Relaxed structures from a DFT study of the B20 CoSi(001) / about 10 Å of melt-quenched TiN / B20 CoSi(001) junction

They can include metastable forms and reference structures, such as a clean host or a free molecule. Learned potentials proposed many of the starting structures, and made any amorphous part.

The stack (Co80N35Si80Ti35), relaxed in r2SCAN under constraints:
230
Lattice="8.7648 0 0 0 8.7648 0 0 0 45" pbc="T T F"
Si 0.047 0.868 6.547
Si 4.429 0.868 6.547
Co 0.915 3.106 6.5
Co 5.297 3.106 6.5
Si 0.047 5.25 6.547
Si 4.429 5.25 6.547
Co 0.915 7.488 6.5
Co 5.297 7.488 6.5
Co 2.191 0.915 7.415
Co 6.574 0.915 7.415
Si 3.059 3.059 7.368
Si 7.441 3.059 7.368
Co 2.191 5.297 7.415
Co 6.574 5.297 7.415
Si 3.059 7.441 7.368
Si 7.441 7.441 7.368
Co 0 0 8.691
Co 4.382 0 8.691
Si 0.868 2.238 8.738
Si 5.25 2.238 8.738
Co 0 4.382 8.691
Co 4.382 4.382 8.691
Si 0.868 6.621 8.738
Si 5.25 6.621 8.738
Si 2.238 0.047 9.559
Si 6.621 0.047 9.559
Co 3.106 2.191 9.606
Co 7.488 2.191 9.606
Si 2.238 4.429 9.559
Si 6.621 4.429 9.559
Co 3.106 6.574 9.606
Co 7.488 6.574 9.606
Si 0.044 0.86 10.929
Si 4.431 0.866 10.925
Co 0.91 3.104 10.883
Co 5.295 3.108 10.893
Si 0.047 5.249 10.932
Si 4.431 5.248 10.942
Co 0.911 7.481 10.893
Co 5.296 7.478 10.895
Si 3.058 3.065 11.738
Si 7.438 3.065 11.749
Co 2.186 0.897 11.783
Co 6.574 0.916 11.78
Co 2.192 5.296 11.796
Co 6.576 5.302 11.805
Si 3.053 7.428 11.754
Si 7.441 7.441 11.758
Co 4.371 8.753 13.047
Co 8.762 0.001 13.081
Si 0.85 2.218 13.099
Si 5.277 2.254 13.133
Co 4.375 4.391 13.101
Co 8.758 4.382 13.074
Si 0.869 6.62 13.141
Si 5.246 6.609 13.146
Si 2.235 0.017 13.945
Si 6.623 0.067 13.916
Co 3.095 2.163 13.904
Si 2.228 4.424 13.94
Co 7.496 2.219 13.981
Si 6.632 4.461 13.977
Co 3.083 6.539 14.043
Co 7.505 6.597 14.014
Si 4.448 0.877 15.24
Co 0.915 3.078 15.196
Co 5.278 7.537 15.249
Co 5.355 3.149 15.281
Si 0.049 5.213 15.315
Co 0.93 7.518 15.324
Si 0.039 0.912 15.445
Si 4.452 5.301 15.426
Si 3.101 3.035 15.956
Co 2.283 0.934 16.15
Co 6.565 0.98 16.057
Si 7.47 7.614 16.106
Co 6.599 5.314 16.214
Si 3.109 7.386 16.235
Si 7.512 3.116 16.303
Co 2.142 5.211 16.281
N 7.157 6.555 17.591
Ti 4.558 1.339 17.783
Ti 4.221 4.249 17.796
Ti 5.246 7.048 17.838
Ti 1.125 8.36 17.796
N 8.231 3.244 17.994
N 2.575 0.936 18.112
Ti 1.41 2.626 18.143
N 2.026 4.522 18.104
Ti 8.68 5.239 18.054
N 5.333 2.945 18.614
Ti 7.083 1.801 18.776
N 8.64 0.614 18.89
N 5.74 8.755 18.906
N 0.738 6.911 19.03
Ti 2.528 6.081 19.071
N 4.598 5.723 19.152
Ti 7.56 7.765 19.187
Ti 6.174 4.251 19.902
Ti 2.728 0.702 20.091
N 7.871 5.216 20.094
N 1.562 2.362 20.262
N 7.307 2.504 20.676
N 4.264 1.563 20.933
Ti 0.224 3.714 20.895
N 2.108 5.136 20.931
Ti 0.354 6.464 20.94
N 3.267 7.793 20.903
Ti 0.022 0.98 21.002
Ti 3.273 3.204 21.146
N 7.587 8.012 21.106
Ti 5.272 8.6 21.05
Ti 4.048 5.999 21.218
N 5.098 4.224 21.512
Ti 5.893 2.315 22.029
Ti 2.091 7.885 22.678
N 0.966 0.818 22.777
N 0.237 3.788 22.786
Ti 1.918 4.956 22.877
N 5.613 0.396 22.998
N 3.098 3.293 23.076
Ti 7.665 8.056 23.106
N 3.559 6.091 23.234
N 0.581 6.618 23.172
Ti 4.697 4.433 23.536
Ti 7.932 5.217 23.669
N 6.38 3.144 23.816
N 6.469 6.499 23.771
Ti 8.582 2.167 23.918
Ti 4.818 7.477 23.927
Ti 2.613 1.542 23.98
N 2.667 8.263 24.59
Ti 6.038 1.37 24.731
N 7.716 0.295 24.759
N 1.427 2.357 25.2
Ti 1.333 6.787 25.3
N 4.128 1.622 25.387
N 4.612 4.374 25.5
N 8.072 5.286 25.563
N 7.751 2.513 25.883
Ti 7.134 7.038 25.871
Ti 6.478 3.969 25.965
N 5.108 7.608 25.97
Ti 0.552 3.87 26.201
N 2.22 5.208 26.239
Ti 3.546 0.008 26.288
Ti 3.276 3.083 26.312
Ti 0.143 0.95 26.394
N 0.148 7.739 26.437
Ti 4.179 5.875 26.593
Co 5.516 7.833 27.957
Si 6.347 1.261 28.133
Si 1.906 5.467 28.056
Co 1.092 7.715 28.064
Si 2.009 1.2 28.199
Co 5.417 3.366 28.195
Si 6.329 5.556 28.16
Co 1.061 3.269 28.302
Si 3.32 7.753 28.82
Si 7.635 3.41 28.856
Si 7.669 7.805 28.866
Co 4.187 1.166 28.999
Co 8.534 1.168 29.038
Si 3.271 3.406 28.982
Co 4.124 5.538 29.019
Co 8.542 5.543 29.023
Co 1.972 6.488 30.241
Co 6.352 2.102 30.333
Co 6.341 6.496 30.267
Si 1.114 8.607 30.314
Si 5.502 8.628 30.288
Co 1.978 2.059 30.365
Si 1.084 4.242 30.388
Si 5.479 4.249 30.358
Si 8.49 6.448 31.127
Si 4.105 6.45 31.145
Si 4.129 2.045 31.157
Si 8.496 2.062 31.164
Co 3.229 4.304 31.228
Co 7.61 4.296 31.221
Co 3.253 8.665 31.19
Co 7.62 8.677 31.195
Si 1.925 1.214 32.545
Si 6.306 1.228 32.536
Co 1.052 3.376 32.512
Co 5.433 3.38 32.499
Si 1.916 5.623 32.531
Si 6.302 5.624 32.526
Co 1.056 7.754 32.48
Co 5.441 7.762 32.473
Si 3.298 7.806 33.341
Si 7.677 7.808 33.342
Co 4.164 1.182 33.397
Co 8.542 1.184 33.398
Si 3.295 3.425 33.358
Si 7.673 3.428 33.356
Co 4.16 5.576 33.391
Co 8.539 5.576 33.388
Co 1.971 2.098 34.677
Co 6.353 2.098 34.677
Si 1.103 4.242 34.724
Si 5.486 4.242 34.724
Co 1.971 6.481 34.677
Co 6.353 6.481 34.677
Si 1.103 8.625 34.724
Si 5.486 8.625 34.724
Si 4.115 2.051 35.545
Si 8.497 2.051 35.545
Si 4.115 6.434 35.545
Si 8.497 6.434 35.545
Co 3.247 4.289 35.592
Co 7.63 4.289 35.592
Co 3.247 8.672 35.592
Co 7.63 8.672 35.592
Si 1.924 1.231 36.916
Si 6.306 1.231 36.916
Co 1.056 3.375 36.868
Co 5.438 3.375 36.868
Si 1.924 5.613 36.916
Si 6.306 5.613 36.916
Co 1.056 7.757 36.868
Co 5.438 7.757 36.868
Si 3.294 3.422 37.736
Si 7.677 3.422 37.736
Si 3.294 7.804 37.736
Si 7.677 7.804 37.736
Co 4.162 1.184 37.783
Co 8.544 1.184 37.783
Co 4.162 5.566 37.783
Co 8.544 5.566 37.783

The stack (Co80N35Si80Ti35), relaxed in r2SCAN under constraints:
230
Lattice="8.7648 0 0 0 8.7648 0 0 0 45" pbc="T T F"
Si 0.047 0.868 6.547
Si 4.429 0.868 6.547
Co 0.915 3.106 6.5
Co 5.297 3.106 6.5
Si 0.047 5.25 6.547
Si 4.429 5.25 6.547
Co 0.915 7.488 6.5
Co 5.297 7.488 6.5
Co 2.191 0.915 7.415
Co 6.574 0.915 7.415
Si 3.059 3.059 7.368
Si 7.441 3.059 7.368
Co 2.191 5.297 7.415
Co 6.574 5.297 7.415
Si 3.059 7.441 7.368
Si 7.441 7.441 7.368
Co 0 0 8.691
Co 4.382 0 8.691
Si 0.868 2.238 8.738
Si 5.25 2.238 8.738
Co 0 4.382 8.691
Co 4.382 4.382 8.691
Si 0.868 6.621 8.738
Si 5.25 6.621 8.738
Si 2.238 0.047 9.559
Si 6.621 0.047 9.559
Co 3.106 2.191 9.606
Co 7.488 2.191 9.606
Si 2.238 4.429 9.559
Si 6.621 4.429 9.559
Co 3.106 6.574 9.606
Co 7.488 6.574 9.606
Si 0.052 0.865 10.924
Si 4.428 0.859 10.93
Co 0.915 3.106 10.889
Co 5.293 3.103 10.883
Si 0.051 5.249 10.942
Si 4.427 5.248 10.934
Co 0.919 7.478 10.895
Co 5.292 7.479 10.89
Si 7.439 3.069 11.739
Co 2.196 0.915 11.79
Co 6.567 0.905 11.78
Si 3.058 3.06 11.75
Co 2.191 5.297 11.808
Co 6.575 5.303 11.785
Si 3.058 7.433 11.76
Si 7.433 7.433 11.751
Co 0 8.744 13.04
Si 5.237 2.225 13.112
Si 0.898 2.265 13.122
Co 4.36 4.38 13.071
Co 8.761 4.387 13.096
Si 5.25 6.613 13.14
Co 4.374 8.758 13.077
Si 0.869 6.6 13.168
Si 2.253 0.037 13.927
Si 6.613 0.049 13.939
Co 7.485 2.204 13.919
Si 6.617 4.46 13.925
Co 3.118 2.209 14.013
Si 2.228 4.449 13.992
Co 3.116 6.567 14.025
Co 7.493 6.562 14.034
Si 0.086 0.869 15.145
Co 5.308 3.14 15.191
Co 0.931 3.11 15.322
Co 0.911 7.504 15.289
Co 5.303 7.493 15.271
Si 4.454 5.226 15.382
Si 4.446 0.878 15.474
Si 0.05 5.315 15.551
Si 7.437 3.11 15.989
Co 2.265 0.932 16.081
Co 6.603 0.975 16.143
Si 3.103 7.554 16.148
Si 3.069 3.14 16.238
Co 2.207 5.321 16.206
Co 6.61 5.281 16.244
Si 7.409 7.579 16.162
Ti 0.388 1.008 17.623
N 7.361 2.101 17.57
N 3.174 6.415 17.585
N 3.812 3.253 17.845
Ti 0.029 3.825 18.009
Ti 5.408 6.626 18.042
Ti 8.668 6.762 18.196
Ti 5.858 3.407 18.293
Ti 3.746 1.431 18.509
Ti 6.534 0.422 18.744
Ti 3.036 4.773 18.719
N 4.733 8.372 18.74
N 0.897 8.271 18.801
N 0.986 2.4 18.969
Ti 2.816 7.814 18.98
N 0.82 5.266 19.148
N 5.001 5.164 19.374
N 7.077 7.145 19.358
N 5.318 1.933 19.566
N 7.444 3.718 19.709
N 2.899 0.8 20.277
Ti 0.881 0.892 20.295
N 7.671 0.959 20.339
Ti 6.731 5.402 20.323
Ti 0.573 3.671 20.541
N 2.58 4.336 20.794
Ti 1.368 6.241 20.818
N 3.187 7.13 20.829
Ti 4.642 8.737 20.934
Ti 6.569 2.384 20.997
Ti 7.475 8.048 21.228
Ti 3.123 2.466 21.285
Ti 4.126 5.475 21.266
N 0.617 7.958 21.636
N 0.187 5.159 22.036
N 4.752 1.921 22.133
N 1.379 2.124 22.118
N 5.999 4.742 22.055
Ti 2.472 8.512 22.287
Ti 1.992 4.463 22.938
N 4.375 8.163 22.973
N 7.15 2.414 23.244
Ti 7.625 4.442 23.198
Ti 5.899 0.743 23.32
Ti 5.029 3.496 23.309
N 3.795 5.141 23.333
Ti 5.552 6.485 23.264
Ti 0.151 1.167 23.405
N 7.426 8.301 23.361
Ti 0.258 6.936 23.476
N 1.752 8.478 24.089
N 7.345 6.007 24.367
N 1.345 5.336 24.631
Ti 3.855 8.138 24.922
N 5.374 0.68 25.209
N 0.349 1.739 25.178
N 5.455 3.424 25.218
Ti 3.236 5.341 25.285
N 4.995 6.595 25.301
Ti 7.176 2.397 25.409
Ti 6.71 7.753 25.381
N 3.031 3.52 25.917
Ti 6.243 5.035 25.864
Ti 1.281 0.104 26.005
N 8.029 4.081 25.977
N 8.452 7.859 26.122
Ti 1.117 3.199 26.164
Ti 0.141 5.955 26.227
Ti 4.393 2.123 26.273
N 2.519 7.173 26.354
Co 3.235 3.982 27.8
Co 3.239 8.326 27.825
Si 6.797 1.681 27.901
Co 7.704 3.905 27.856
Si 2.433 6.154 27.889
Co 7.78 8.31 27.883
Si 2.362 1.662 27.972
Si 6.84 6.196 28.026
Si 5.481 8.286 28.499
Si 5.466 3.895 28.576
Si 1.081 3.897 28.726
Co 0.214 1.738 28.814
Co 4.572 1.757 28.754
Co 0.282 6.128 28.833
Co 4.619 6.116 28.765
Si 1.104 8.272 28.802
Co 6.799 0.781 30.033
Co 6.828 5.16 30.049
Co 2.458 0.811 30.097
Si 7.657 3.029 30.088
Si 3.306 3.061 30.099
Co 2.448 5.184 30.053
Si 3.319 7.433 30.083
Si 7.69 7.436 30.118
Si 4.685 0.835 30.911
Si 0.284 0.855 30.931
Si 0.302 5.222 30.943
Si 4.68 5.225 30.895
Co 1.169 2.995 30.972
Co 5.539 2.993 30.962
Co 1.181 7.375 30.999
Co 5.553 7.373 30.956
Co 7.729 3.899 32.249
Si 2.489 1.674 32.305
Si 6.86 1.67 32.29
Co 3.352 3.91 32.254
Si 6.864 6.048 32.291
Si 2.496 6.051 32.3
Co 3.355 8.287 32.256
Co 7.729 8.291 32.257
Si 1.11 3.857 33.117
Si 5.495 3.856 33.108
Co 4.635 6.094 33.15
Si 1.111 8.242 33.124
Si 5.496 8.237 33.109
Co 0.244 1.713 33.155
Co 4.632 1.711 33.154
Co 0.245 6.093 33.158
Co 2.437 0.802 34.44
Co 6.819 0.802 34.44
Co 2.437 5.185 34.44
Co 6.819 5.185 34.44
Si 3.304 3.04 34.487
Si 7.687 3.04 34.487
Si 3.304 7.423 34.487
Si 7.687 7.423 34.487
Si 0.293 0.849 35.307
Si 4.675 0.849 35.307
Si 0.293 5.232 35.307
Si 4.675 5.232 35.307
Co 1.16 2.993 35.354
Co 5.543 2.993 35.354
Co 1.16 7.376 35.354
Co 5.543 7.376 35.354
Co 3.351 3.908 36.631
Co 7.734 3.908 36.631
Co 3.351 8.29 36.631
Co 7.734 8.29 36.631
Si 2.484 1.67 36.678
Si 6.866 1.67 36.678
Si 2.484 6.052 36.678
Si 6.866 6.052 36.678
Co 0.246 1.717 37.545
Co 4.628 1.717 37.545
Si 1.113 3.861 37.498
Si 5.495 3.861 37.498
Co 0.246 6.099 37.545
Co 4.628 6.099 37.545
Si 1.113 8.243 37.498
Si 5.495 8.243 37.498

The stack (Co80N35Si80Ti35), relaxed in r2SCAN under constraints:
230
Lattice="8.7648 0 0 0 8.7648 0 0 0 45" pbc="T T F"
Si 0.047 0.868 6.547
Si 4.429 0.868 6.547
Co 0.915 3.106 6.5
Co 5.297 3.106 6.5
Si 0.047 5.25 6.547
Si 4.429 5.25 6.547
Co 0.915 7.488 6.5
Co 5.297 7.488 6.5
Co 2.191 0.915 7.415
Co 6.574 0.915 7.415
Si 3.059 3.059 7.368
Si 7.441 3.059 7.368
Co 2.191 5.297 7.415
Co 6.574 5.297 7.415
Si 3.059 7.441 7.368
Si 7.441 7.441 7.368
Co 0 0 8.691
Co 4.382 0 8.691
Si 0.868 2.238 8.738
Si 5.25 2.238 8.738
Co 0 4.382 8.691
Co 4.382 4.382 8.691
Si 0.868 6.621 8.738
Si 5.25 6.621 8.738
Si 2.238 0.047 9.559
Si 6.621 0.047 9.559
Co 3.106 2.191 9.606
Co 7.488 2.191 9.606
Si 2.238 4.429 9.559
Si 6.621 4.429 9.559
Co 3.106 6.574 9.606
Co 7.488 6.574 9.606
Si 0.046 0.863 10.928
Si 4.43 0.864 10.927
Co 0.914 3.103 10.89
Co 5.294 3.1 10.892
Si 0.05 5.248 10.928
Si 4.433 5.243 10.935
Co 0.911 7.482 10.895
Co 5.293 7.48 10.894
Si 3.06 3.058 11.748
Si 7.438 3.06 11.748
Co 2.188 0.911 11.783
Co 6.575 0.914 11.783
Co 2.195 5.295 11.797
Co 6.581 5.288 11.795
Si 3.054 7.433 11.753
Si 7.437 7.437 11.755
Co 4.35 0.008 13.062
Co 8.753 0.005 13.077
Si 0.863 2.232 13.115
Si 5.255 2.235 13.128
Co 4.389 4.378 13.086
Co 8.763 4.386 13.068
Si 0.859 6.619 13.133
Si 5.248 6.606 13.112
Si 2.192 0.056 13.928
Si 6.616 0.084 13.936
Si 2.254 4.423 13.941
Co 3.094 2.181 13.978
Co 7.498 2.194 13.974
Si 6.637 4.431 13.98
Co 3.103 6.527 14.021
Co 7.473 6.584 14.004
Co 0.942 3.118 15.215
Co 5.291 7.529 15.189
Si 4.452 0.884 15.335
Co 5.314 3.096 15.251
Si 0.062 5.217 15.271
Co 0.881 7.477 15.274
Si 0.044 0.91 15.411
Si 4.51 5.234 15.396
Si 3.11 7.59 15.991
Si 3.109 3.134 16.109
Si 7.435 7.612 16.099
Co 2.217 0.948 16.191
Co 6.602 0.958 16.189
Si 7.486 3.081 16.158
Co 6.657 5.214 16.298
Co 2.25 5.304 16.324
N 3.279 6.655 17.487
N 7.102 6.67 17.573
Ti 0.217 5.829 17.786
Ti 5.203 7.243 17.844
Ti 4.3 1.624 17.856
N 2.071 1.126 18.091
N 1.805 4.668 18.124
Ti 8.556 0.606 18.283
Ti 3.771 4.653 18.344
Ti 2.489 8.106 18.655
Ti 7.123 3.628 18.946
N 0.555 7.488 18.89
N 8.627 2.425 19.001
N 5.029 2.962 19.045
N 4.547 8.751 18.95
Ti 1.732 2.756 19.063
N 5.199 5.843 19.393
N 8.354 5.169 19.569
Ti 7.428 7.015 19.587
N 7.349 0.329 20
Ti 1.527 5.719 20.218
N 2.906 4.211 20.305
Ti 5.493 1.402 20.369
N 2.607 7.372 20.51
Ti 4.96 4.2 20.747
Ti 4.505 7.044 20.809
N 1.736 1.82 20.862
N 6.883 3.238 20.897
Ti 8.44 1.784 21.003
Ti 7.873 4.98 21.471
N 6.876 6.588 21.488
Ti 2.011 0.039 21.731
N 4.909 8.693 21.721
Ti 2.759 3.03 21.946
Ti 6.933 8.439 21.918
N 4.659 2.592 22.039
N 0.126 0.056 22.218
N 0.881 5.483 22.257
N 4.42 5.739 22.347
N 8.512 2.54 22.925
Ti 6.522 2.997 22.855
Ti 4.671 0.992 23.227
N 2.235 7.677 23.246
Ti 0.267 7.21 23.292
Ti 6.026 6.223 23.441
N 7.17 4.719 23.54
Ti 2.869 5.824 23.497
N 2.456 3.835 23.712
Ti 0.483 4.108 23.721
N 7.029 7.953 23.865
Ti 8.207 0.998 24.158
Ti 2.267 8.6 24.922
Ti 3.127 2.564 25.144
N 4.152 0.625 25.173
N 0.389 7.846 25.303
N 1.35 1.601 25.361
N 5.111 3.343 25.387
N 3.002 6.458 25.399
N 0.197 4.822 25.548
N 5.664 6.167 25.482
Ti 6.902 4.228 25.582
Ti 7.202 7.387 25.813
Ti 5.784 1.637 26.081
N 7.678 2.314 26.069
Ti 1.243 6.256 26.336
Ti 4.444 7.688 26.29
Ti 4.299 4.933 26.367
Ti 0.746 3.212 26.507
Ti 0.107 0.602 26.691
N 2.662 3.756 26.665
Co 7.537 2.421 28.04
Si 6.666 0.028 28.056
Si 2.38 0.091 28.071
Co 3.187 2.409 28.078
Si 6.729 4.664 28.16
Co 7.737 6.783 28.186
Si 2.379 4.611 28.276
Co 3.264 6.711 28.29
Si 5.353 2.334 28.82
Si 5.457 6.703 28.846
Co 4.512 0.174 28.949
Si 0.989 2.261 28.955
Co 0.183 4.528 29.02
Si 1.047 6.717 28.977
Co 0.1 0.177 29.102
Co 4.559 4.599 29.076
Si 3.2 1.488 30.292
Si 7.536 1.491 30.317
Co 2.341 3.62 30.325
Co 6.714 3.618 30.256
Co 2.35 8.028 30.33
Co 6.714 8.005 30.304
Si 3.234 5.865 30.424
Si 7.61 5.861 30.353
Si 4.575 8.052 31.13
Co 1.068 1.423 31.213
Co 5.43 1.426 31.19
Si 4.588 3.65 31.16
Si 0.189 3.657 31.152
Co 1.073 5.808 31.235
Co 5.476 5.814 31.227
Si 0.192 8.04 31.193
Si 2.393 0.117 32.546
Si 6.761 0.109 32.533
Co 3.254 2.337 32.493
Co 7.627 2.344 32.483
Si 2.389 4.481 32.548
Si 6.77 4.481 32.535
Co 3.261 6.737 32.518
Co 7.634 6.722 32.507
Si 5.397 2.291 33.35
Co 0.143 0.152 33.404
Co 4.534 0.152 33.401
Si 1.01 2.295 33.354
Co 0.145 4.527 33.401
Co 4.534 4.529 33.4
Si 1.013 6.676 33.369
Si 5.4 6.679 33.362
Si 3.205 1.478 34.733
Si 7.588 1.478 34.733
Co 2.338 3.622 34.685
Co 6.72 3.622 34.685
Si 3.205 5.86 34.733
Si 7.588 5.86 34.733
Co 2.338 8.004 34.685
Co 6.72 8.004 34.685
Co 1.061 1.43 35.6
Co 5.443 1.43 35.6
Si 0.193 3.669 35.553
Si 4.576 3.669 35.553
Co 1.061 5.813 35.6
Co 5.443 5.813 35.6
Si 0.193 8.051 35.553
Si 4.576 8.051 35.553
Si 2.385 0.107 36.924
Si 6.767 0.107 36.924
Co 3.252 2.345 36.877
Co 7.635 2.345 36.877
Si 2.385 4.489 36.924
Si 6.767 4.489 36.924
Co 3.252 6.727 36.877
Co 7.635 6.727 36.877
Si 1.014 2.298 37.744
Si 5.396 2.298 37.744
Si 1.014 6.68 37.744
Si 5.396 6.68 37.744
Co 0.146 0.154 37.791
Co 4.529 0.154 37.791
Co 0.146 4.536 37.791
Co 4.529 4.536 37.791

The stack (Co80N35Si80Ti35, net moment 0.3 μB), relaxed in r2SCAN under constraints:
230
Lattice="8.7648 0 0 0 8.7648 0 0 0 45" pbc="T T F"
Si 0.047 0.868 6.547
Si 4.429 0.868 6.547
Co 0.915 3.106 6.5
Co 5.297 3.106 6.5
Si 0.047 5.25 6.547
Si 4.429 5.25 6.547
Co 0.915 7.488 6.5
Co 5.297 7.488 6.5
Co 2.191 0.915 7.415
Co 6.574 0.915 7.415
Si 3.059 3.059 7.368
Si 7.441 3.059 7.368
Co 2.191 5.297 7.415
Co 6.574 5.297 7.415
Si 3.059 7.441 7.368
Si 7.441 7.441 7.368
Co 0 0 8.691
Co 4.382 0 8.691
Si 0.868 2.238 8.738
Si 5.25 2.238 8.738
Co 0 4.382 8.691
Co 4.382 4.382 8.691
Si 0.868 6.621 8.738
Si 5.25 6.621 8.738
Si 2.238 0.047 9.559
Si 6.621 0.047 9.559
Co 3.106 2.191 9.606
Co 7.488 2.191 9.606
Si 2.238 4.429 9.559
Si 6.621 4.429 9.559
Co 3.106 6.574 9.606
Co 7.488 6.574 9.606
Si 0.045 0.865 10.945
Si 4.432 0.872 10.941
Co 0.909 3.11 10.886
Co 5.294 3.114 10.896
Si 0.049 5.257 10.947
Co 0.912 7.486 10.895
Co 5.295 7.484 10.897
Si 4.431 5.254 10.955
Si 3.057 3.069 11.749
Co 2.186 0.899 11.793
Co 6.574 0.925 11.792
Si 7.439 3.071 11.756
Co 2.191 5.303 11.807
Co 6.578 5.309 11.814
Si 3.053 7.434 11.764
Si 7.44 7.448 11.764
Si 0.855 2.219 13.105
Si 5.275 2.258 13.145
Co 4.375 4.395 13.111
Co 8.757 4.385 13.089
Co 4.375 8.756 13.062
Co 8.76 8.76 13.092
Si 0.875 6.625 13.156
Si 5.244 6.612 13.153
Si 6.624 0.079 13.93
Co 3.096 2.168 13.918
Si 2.239 0.024 13.96
Co 7.505 2.228 13.991
Si 2.233 4.429 13.952
Si 6.627 4.462 13.981
Co 7.505 6.602 14.041
Co 3.084 6.547 14.057
Co 0.914 3.08 15.201
Si 4.452 0.878 15.259
Co 5.358 3.157 15.294
Si 0.054 5.217 15.331
Co 0.935 7.525 15.339
Co 5.296 7.531 15.255
Si 4.445 5.304 15.441
Si 0.042 0.918 15.457
Si 3.104 3.042 15.973
Co 6.569 0.988 16.068
Si 7.478 7.63 16.132
Co 2.288 0.943 16.161
Co 6.604 5.34 16.205
Si 7.516 3.121 16.318
Co 2.136 5.213 16.288
Si 3.11 7.387 16.261
N 7.155 6.568 17.612
Ti 4.555 1.366 17.801
Ti 4.202 4.27 17.817
Ti 1.118 8.386 17.813
Ti 5.247 7.069 17.857
N 8.225 3.269 18.009
N 2.576 0.952 18.129
N 2.019 4.545 18.129
Ti 8.684 5.261 18.072
Ti 1.408 2.648 18.156
N 5.334 2.973 18.627
Ti 7.078 1.821 18.799
N 5.738 0.019 18.921
N 8.643 0.642 18.908
N 0.735 6.936 19.046
Ti 2.525 6.111 19.082
N 4.598 5.746 19.168
Ti 7.56 7.791 19.2
Ti 6.172 4.275 19.915
Ti 2.722 0.73 20.109
N 7.873 5.236 20.113
N 1.562 2.389 20.274
N 7.305 2.526 20.697
Ti 0.226 3.734 20.907
N 2.107 5.158 20.947
N 3.266 7.819 20.918
Ti 0.022 1.001 21.021
N 4.264 1.59 20.95
Ti 0.352 6.484 20.957
N 7.589 8.034 21.119
Ti 5.264 8.63 21.062
Ti 3.274 3.231 21.168
Ti 4.043 6.021 21.226
N 5.1 4.252 21.526
Ti 5.894 2.343 22.054
Ti 2.088 7.897 22.695
N 0.997 0.847 22.773
N 0.251 3.801 22.797
Ti 1.92 4.975 22.896
N 5.616 0.416 23.013
N 3.111 3.323 23.097
Ti 7.627 8.052 23.118
N 3.548 6.125 23.245
N 0.57 6.631 23.184
Ti 4.717 4.493 23.55
Ti 7.914 5.211 23.673
N 6.397 3.182 23.832
N 6.44 6.493 23.777
Ti 8.596 2.179 23.923
Ti 4.807 7.506 23.944
Ti 2.626 1.561 23.981
N 2.655 8.277 24.612
N 7.732 0.307 24.755
Ti 6.058 1.399 24.761
N 1.435 2.369 25.208
Ti 1.308 6.793 25.31
N 4.135 1.628 25.394
N 4.615 4.385 25.512
N 8.087 5.3 25.563
N 7.751 2.519 25.89
Ti 7.124 7.04 25.889
Ti 6.485 3.989 25.975
N 5.099 7.616 25.985
Ti 0.554 3.878 26.211
N 2.217 5.219 26.245
Ti 3.538 0.021 26.302
Ti 3.281 3.091 26.312
Ti 0.144 0.957 26.398
N 0.13 7.746 26.455
Ti 4.173 5.885 26.602
Co 5.516 7.843 27.972
Si 6.35 1.27 28.138
Si 1.905 5.475 28.062
Co 1.093 7.729 28.077
Si 2.008 1.213 28.205
Co 5.42 3.372 28.208
Si 6.328 5.566 28.166
Co 1.062 3.278 28.315
Si 3.318 7.761 28.831
Si 7.636 3.417 28.865
Si 7.671 7.812 28.871
Co 4.187 1.173 29.017
Si 3.271 3.416 28.983
Co 4.122 5.544 29.036
Co 8.544 5.549 29.035
Co 8.536 1.177 29.051
Co 6.36 2.106 30.347
Co 1.982 6.487 30.255
Co 6.35 6.501 30.278
Si 1.12 8.615 30.322
Si 5.514 8.635 30.297
Co 1.991 2.068 30.377
Si 1.086 4.248 30.399
Si 5.489 4.255 30.365
Si 8.495 6.453 31.14
Si 4.139 2.051 31.173
Si 8.503 2.07 31.178
Co 3.231 4.318 31.242
Co 7.616 4.303 31.237
Si 4.116 6.458 31.156
Co 3.259 8.676 31.199
Co 7.628 8.686 31.209
Si 6.312 1.234 32.55
Co 1.064 3.38 32.524
Co 5.437 3.387 32.512
Si 6.307 5.631 32.54
Co 1.065 7.758 32.49
Co 5.447 7.769 32.486
Si 1.932 1.22 32.559
Si 1.922 5.63 32.55
Co 4.17 1.186 33.42
Co 8.549 1.19 33.419
Si 3.303 3.43 33.37
Si 7.68 3.432 33.366
Co 4.168 5.583 33.413
Co 8.545 5.582 33.41
Si 3.304 7.811 33.351
Si 7.684 7.813 33.351
Co 1.976 2.11 34.702
Co 6.359 2.11 34.702
Si 1.109 4.254 34.749
Si 5.491 4.254 34.749
Co 1.976 6.492 34.702
Co 6.359 6.492 34.702
Si 1.109 8.637 34.749
Si 5.491 8.637 34.749
Si 4.12 2.063 35.569
Si 8.503 2.063 35.569
Co 3.253 4.301 35.616
Co 7.635 4.301 35.616
Si 4.12 6.445 35.569
Si 8.503 6.445 35.569
Co 3.253 8.684 35.616
Co 7.635 8.684 35.616
Si 1.929 1.243 36.94
Si 6.311 1.243 36.94
Co 1.062 3.387 36.893
Co 5.444 3.387 36.893
Si 1.929 5.625 36.94
Si 6.311 5.625 36.94
Co 1.062 7.769 36.893
Co 5.444 7.769 36.893
Co 4.167 1.195 37.807
Co 8.55 1.195 37.807
Si 3.3 3.434 37.76
Si 7.682 3.434 37.76
Co 4.167 5.578 37.807
Co 8.55 5.578 37.807
Si 3.3 7.816 37.76
Si 7.682 7.816 37.76
